Relaxed structures: Pm-3m PrCd(100) on Pm-3m TbZn(110)

6 cells of PrCd(100) on 5 of TbZn(110), with [012] along [1-1-2]; the film is strained by +3.0% and −2.9% in the plane and +0.1% along its normal. The learned potential PET-MAD placed the film on the substrate, for up to three pairs of terminations. DFT then relaxed up to 6 Å on each side of the interface, with the rest of the substrate held and the rest of the film rigid, and the same atoms of each slab alone.

The interface (18 Cd, 18 Pr, 25 Tb and 25 Zn atoms), relaxed in r2SCAN+rVV10:
86
Lattice="-7.0925 5.0151 0 -3.5462 -10.0303 0 0 0 35.84" pbc="T T F"
Tb -7.095 -5.02 7.043
Tb -3.549 -5.02 7.043
Tb -7.095 -0.005 7.043
Tb -3.549 -0.005 7.043
Tb -0.003 -0.005 7.043
Zn -5.322 -7.529 7.106
Zn -8.868 -2.514 7.106
Zn -5.322 -2.514 7.106
Zn -1.775 -2.514 7.106
Zn -5.322 2.501 7.106
Zn -8.862 -5.016 9.492
Zn -5.316 -5.016 9.492
Zn -8.862 0 9.492
Zn -5.316 0 9.492
Zn -1.769 0 9.492
Tb -3.544 -7.526 9.55
Tb -7.09 -2.511 9.55
Tb -3.544 -2.511 9.55
Tb -7.09 2.504 9.55
Tb -3.544 2.504 9.55
Zn -5.319 -7.523 12.044
Tb -7.093 -5.015 12.044
Tb -3.546 -5.015 12.044
Zn -8.866 -2.508 12.044
Zn -5.319 -2.508 12.044
Zn -1.773 -2.508 12.044
Tb -7.093 0 12.044
Tb -3.546 0 12.044
Tb 0 0 12.044
Zn -5.319 2.508 12.044
Zn -5.375 -0.011 14.449
Zn -1.718 0.017 14.449
Tb -7.093 2.51 14.429
Tb -3.519 -2.512 14.5
Tb -3.573 2.517 14.501
Tb -3.526 -7.458 14.61
Zn -8.914 -5.046 14.622
Tb -7.113 -2.568 14.61
Zn -8.817 0.036 14.621
Zn -5.32 -5.013 14.673
Tb -3.547 0.004 16.776
Zn -1.462 -2.594 16.911
Zn -5.631 2.602 16.91
Zn -5.391 -7.489 16.967
Zn -5.247 -2.534 16.967
Tb -6.922 -0.047 17.007
Tb -0.172 0.054 17.007
Tb -7.161 -5.165 17.147
Tb -3.476 -4.857 17.144
Zn -8.865 -2.504 17.273
Cd -2.953 -1.922 19.016
Cd -4.135 1.935 19.012
Cd -4.001 -7.06 19.23
Cd -6.638 -2.959 19.23
Cd -9.323 -4.726 19.512
Cd -8.409 -0.274 19.513
Pr -7.089 2.513 20.248
Pr -5.273 -0.61 20.93
Pr -1.823 0.626 20.932
Pr -6.854 -5.842 21.091
Pr -3.792 -4.177 21.086
Pr -8.866 -2.501 21.489
Cd -9.756 -5.308 22.755
Cd -7.981 0.309 22.753
Cd -2.469 -1.809 22.895
Cd -4.626 1.821 22.898
Cd -4.475 -6.727 23.072
Cd -6.166 -3.289 23.073
Pr -7.095 -5.843 24.84
Pr -3.548 -4.171 24.84
Pr -8.868 -2.499 24.84
Pr -5.321 -0.828 24.84
Pr -1.775 0.844 24.84
Pr -7.095 2.516 24.84
Cd -4.433 -6.681 26.894
Cd -9.753 -5.009 26.894
Cd -6.206 -3.338 26.894
Cd -2.66 -1.666 26.894
Cd -7.979 0.006 26.894
Cd -4.433 1.678 26.894
Pr -7.096 -5.85 28.701
Pr -3.549 -4.178 28.701
Pr -8.869 -2.506 28.701
Pr -5.322 -0.834 28.701
Pr -1.776 0.837 28.701
Pr -7.096 2.509 28.701

The strained slab of Pm-3m PrCd(100) alone (18 Cd and 18 Pr atoms), relaxed in r2SCAN+rVV10:
36
Lattice="-7.0925 5.0151 0 -3.5462 -10.0303 0 0 0 23.04" pbc="T T F"
Cd -4.437 -6.676 6.728
Cd -9.756 -5.005 6.728
Cd -6.21 -3.333 6.728
Cd -2.664 -1.661 6.728
Cd -7.983 0.01 6.728
Cd -4.437 1.682 6.728
Pr -7.098 -5.841 8.585
Pr -3.552 -4.169 8.585
Pr -8.871 -2.497 8.585
Pr -5.325 -0.826 8.585
Pr -1.778 0.846 8.585
Pr -7.098 2.518 8.585
Cd -4.438 -6.675 10.601
Cd -9.758 -5.003 10.601
Cd -6.211 -3.331 10.601
Cd -2.665 -1.659 10.601
Cd -7.985 0.012 10.601
Cd -4.438 1.684 10.601
Pr -7.1 -5.838 12.522
Pr -3.554 -4.167 12.522
Pr -8.873 -2.495 12.522
Pr -5.327 -0.823 12.522
Pr -1.781 0.848 12.522
Pr -7.1 2.52 12.522
Cd -4.439 -6.676 14.575
Cd -9.758 -5.005 14.575
Cd -6.212 -3.333 14.575
Cd -2.666 -1.661 14.575
Cd -7.985 0.01 14.575
Cd -4.439 1.682 14.575
Pr -7.101 -5.845 16.382
Pr -3.555 -4.173 16.382
Pr -8.874 -2.502 16.382
Pr -5.328 -0.83 16.382
Pr -1.782 0.842 16.382
Pr -7.101 2.513 16.382

The interface (18 Cd, 18 Pr, 25 Tb and 25 Zn atoms), relaxed in r2SCAN+rVV10:
86
Lattice="-7.0925 5.0151 0 -3.5462 -10.0303 0 0 0 35.84" pbc="T T F"
Tb -7.095 -5.02 6.597
Tb -3.549 -5.02 6.597
Tb -7.095 -0.005 6.597
Tb -3.549 -0.005 6.597
Tb -0.003 -0.005 6.597
Zn -5.322 -7.529 6.66
Zn -8.868 -2.514 6.66
Zn -5.322 -2.514 6.66
Zn -1.775 -2.514 6.66
Zn -5.322 2.501 6.66
Zn -8.862 -5.016 9.046
Zn -5.316 -5.016 9.046
Zn -8.862 0 9.046
Zn -5.316 0 9.046
Zn -1.769 0 9.046
Tb -3.544 -7.526 9.104
Tb -7.09 -2.511 9.104
Tb -3.544 -2.511 9.104
Tb -7.09 2.504 9.104
Tb -3.544 2.504 9.104
Zn -5.319 -7.523 11.598
Tb -7.093 -5.015 11.598
Tb -3.546 -5.015 11.598
Zn -8.866 -2.508 11.598
Zn -5.319 -2.508 11.598
Zn -1.773 -2.508 11.598
Tb -7.093 0 11.598
Tb -3.546 0 11.598
Tb 0 0 11.598
Zn -5.319 2.508 11.598
Zn -8.823 -5.078 13.989
Zn -1.82 0.051 14.001
Tb -7.066 -7.515 14.074
Tb -3.487 -7.498 14.066
Zn -5.306 -4.975 14.126
Zn -1.786 -5.012 14.106
Tb -7.147 2.47 14.085
Tb -7.126 -2.522 14.162
Tb -3.513 -2.472 14.187
Zn -5.306 -0.004 14.158
Tb -7.084 5.001 16.271
Zn -5.411 2.453 16.427
Zn -5.151 -7.487 16.497
Tb -7.218 -5.042 16.546
Tb -3.538 -4.855 16.613
Zn -5.325 -2.487 16.639
Tb -7.151 -0.17 16.606
Tb -3.407 0.079 16.593
Zn -9.323 -2.471 17.14
Zn -1.289 -2.524 17.247
Pr -7.164 -3.077 19.26
Pr -3.527 -1.892 19.269
Pr -5.59 1.776 19.332
Pr -3.671 -9.814 19.436
Pr -5.5 -6.638 19.382
Pr -1.892 -5.104 19.741
Cd -8.115 -5.722 21.247
Cd -2.937 0.779 21.159
Cd -6.143 -0.778 21.342
Cd -4.604 -4.122 21.399
Cd -0.998 -2.365 21.377
Cd -2.791 -7.553 21.495
Pr -5.489 -6.692 23.157
Pr -1.842 -4.943 23.24
Pr -7.214 -3.288 23.202
Pr -3.642 -1.628 23.228
Pr -5.415 1.771 23.175
Pr -0.162 0.033 23.281
Cd -2.778 -7.473 25.12
Cd -8.097 -5.802 25.12
Cd -4.551 -4.13 25.12
Cd -1.005 -2.458 25.12
Cd -6.324 -0.787 25.12
Cd -2.778 0.885 25.12
Pr -5.44 -6.646 27.125
Pr -1.894 -4.974 27.125
Pr -7.213 -3.302 27.125
Pr -3.667 -1.63 27.125
Pr -0.121 0.041 27.125
Pr -5.44 1.713 27.125
Cd -2.778 -7.481 29.004
Cd -8.097 -5.809 29.004
Cd -4.551 -4.138 29.004
Cd -1.004 -2.466 29.004
Cd -6.324 -0.794 29.004
Cd -2.778 0.878 29.004

The strained slab of Pm-3m PrCd(100) alone (18 Cd and 18 Pr atoms), relaxed in r2SCAN+rVV10:
36
Lattice="-7.0925 5.0151 0 -3.5462 -10.0303 0 0 0 23.04" pbc="T T F"
Pr -5.439 -6.629 6.897
Pr -1.884 -4.952 6.895
Pr -7.205 -3.285 6.903
Pr -3.658 -1.611 6.902
Pr -0.116 0.056 6.9
Pr -5.432 1.732 6.897
Cd -2.778 -7.459 8.643
Cd -4.542 -4.125 8.649
Cd -8.095 -5.793 8.655
Cd -0.997 -2.451 8.659
Cd -6.321 -0.773 8.65
Cd -2.774 0.897 8.656
Pr -5.433 -6.626 10.585
Pr -1.886 -4.958 10.585
Pr -7.207 -3.283 10.581
Pr -3.662 -1.614 10.582
Pr -0.114 0.062 10.583
Pr -5.432 1.731 10.586
Cd -2.774 -7.462 12.507
Cd -8.093 -5.79 12.507
Cd -4.547 -4.119 12.507
Cd -1.001 -2.447 12.507
Cd -6.32 -0.775 12.507
Cd -2.774 0.896 12.507
Pr -5.436 -6.634 14.511
Pr -1.89 -4.963 14.511
Pr -7.209 -3.291 14.511
Pr -3.663 -1.619 14.511
Pr -0.117 0.052 14.511
Pr -5.436 1.724 14.511
Cd -2.774 -7.47 16.39
Cd -8.093 -5.798 16.39
Cd -4.547 -4.126 16.39
Cd -1 -2.455 16.39
Cd -6.32 -0.783 16.39
Cd -2.774 0.889 16.39
